Relaxed surfaces of Ba4O7 (P4mm)

Miller indices refer to the conventional cell with roughly a = 5.4 Å, c = 6.8 Å. A slab's termination, or an adsorbate's site, needn't be the most stable one. Unless it was free, the lattice is the bulk crystal's, which may come from another functional.

A (001) slab (8 Ba and 14 O atoms), relaxed in r2SCAN with the first 11 atoms held:
22
Lattice="5.3852 0 0 0 5.3852 0 0 0 27.441" pbc="T T F"
O 2.693 0 11.278
O 0 2.693 11.278
Ba 0 0 11.702
Ba 2.693 2.693 12.061
O 2.693 0 12.754
O 0 2.693 12.754
O 2.693 2.693 14.687
Ba 2.693 0 15.422
Ba 0 2.693 15.422
O 0 0 15.872
O 2.693 2.693 16.162
O 2.693 2.693 7.809
Ba 2.693 0 8.703
Ba 0 2.693 8.703
O 0 0 9.029
O 2.693 2.693 9.3
O 2.693 0 17.991
O 0 2.693 17.991
Ba 0 0 18.546
Ba 2.693 2.693 18.856
O 2.693 0 19.477
O 0 2.693 19.477

A (110) slab (12 Ba and 21 O atoms), relaxed in r2SCAN:
33
Lattice="6.7872 0 0 0 7.6158 0 0 0 27.2237" pbc="T T F"
O 2.673 5.695 8.031
O 4.141 5.547 8.182
Ba 0.031 5.676 8.168
Ba 3.003 3.859 9.833
Ba 3.434 7.469 9.824
O 0.745 7.563 9.849
O 6.053 7.559 9.832
O 0.475 4.069 9.925
O 2.631 1.865 11.632
O 4.105 1.937 11.609
Ba 6.775 1.956 11.565
O 2.639 5.698 11.736
O 4.114 5.731 11.772
Ba 6.76 5.785 11.828
O 0.476 0.123 13.612
Ba 3.032 0.064 13.612
O 0.732 3.794 13.612
Ba 3.42 3.771 13.612
O 6.044 3.752 13.612
Ba 6.76 5.785 15.396
O 2.639 5.698 15.488
O 4.114 5.731 15.451
O 2.631 1.865 15.592
O 4.105 1.937 15.615
Ba 6.775 1.956 15.658
O 0.475 4.069 17.299
Ba 3.003 3.859 17.39
Ba 3.434 7.469 17.399
O 0.745 7.563 17.375
O 6.053 7.559 17.391
O 4.141 5.547 19.042
Ba 0.031 5.676 19.056
O 2.673 5.695 19.193

A (100) slab (8 Ba and 14 O atoms), relaxed in r2SCAN with the first 11 atoms held:
22
Lattice="5.3852 0 0 0 6.7872 0 0 0 23.8778" pbc="T T F"
O 0 0.448 10.593
O 2.693 2.641 10.593
Ba 0 3.065 10.593
O 2.693 4.117 10.593
Ba 2.693 6.785 10.593
O 2.693 0.739 13.285
O 0 2.641 13.285
Ba 2.693 3.424 13.285
O 0 4.117 13.285
O 2.693 6.05 13.285
Ba 0 6.785 13.285
O 0 2.708 7.922
O 2.693 6.091 7.935
Ba 0 0.068 8.007
O 2.693 0.783 7.98
Ba 2.693 3.466 7.963
O 0 4.178 8.111
O 0 0.523 15.81
Ba 2.693 0.002 15.902
Ba 0 3.006 15.945
O 2.693 4.11 15.947
O 2.693 2.629 15.979

A (103) slab (20 Ba and 35 O atoms), relaxed in r2SCAN with the first 26 atoms held:
55
Lattice="5.3852 0 0 0 17.5233 0 0 0 27.941" pbc="T T F"
O 2.693 1.595 11.698
O 2.693 10.362 11.712
Ba 2.693 7.593 12.072
Ba 2.693 16.367 12.102
O 2.693 4.826 12.437
O 2.693 13.581 12.423
O 0 7.767 12.486
O 0 16.636 12.741
Ba 0 13.746 12.814
Ba 0 5.11 13.114
O 0 11.099 13.465
O 2.693 5.397 13.797
O 2.693 14.153 13.784
Ba 2.693 2.628 14.157
Ba 2.693 11.402 14.188
O 2.693 8.617 14.508
O 2.693 17.384 14.523
O 0 2.802 14.572
O 0 11.671 14.827
Ba 0 8.781 14.899
Ba 0 0.146 15.2
O 0 6.134 15.551
O 2.693 0.432 15.883
O 2.693 9.188 15.869
Ba 2.693 15.186 16.243
Ba 2.693 6.437 16.273
Ba 2.693 17.407 8.058
O 2.693 14.74 8.176
O 0 17.364 8.424
Ba 0 14.948 9.003
O 0 3.418 9.341
O 2.693 15.284 9.564
Ba 2.693 12.532 10.103
Ba 2.693 3.783 10.179
O 2.693 1.117 10.288
O 2.693 9.783 10.33
O 0 12.647 10.407
Ba 0 1.17 10.732
O 0 3.907 10.75
Ba 0 10.07 11.163
O 0 16.032 11.386
O 2.693 12.557 16.444
O 2.693 3.708 16.494
O 0 15.167 16.663
O 0 6.779 16.883
Ba 0 3.839 17.044
Ba 0 12.732 17.217
O 0 1.145 17.56
O 2.693 13.057 17.84
O 2.693 4.28 17.864
Ba 2.693 1.531 18.365
O 2.693 16.465 18.481
O 0 1.695 18.939
Ba 0 16.478 19.077
O 2.693 16.942 19.888
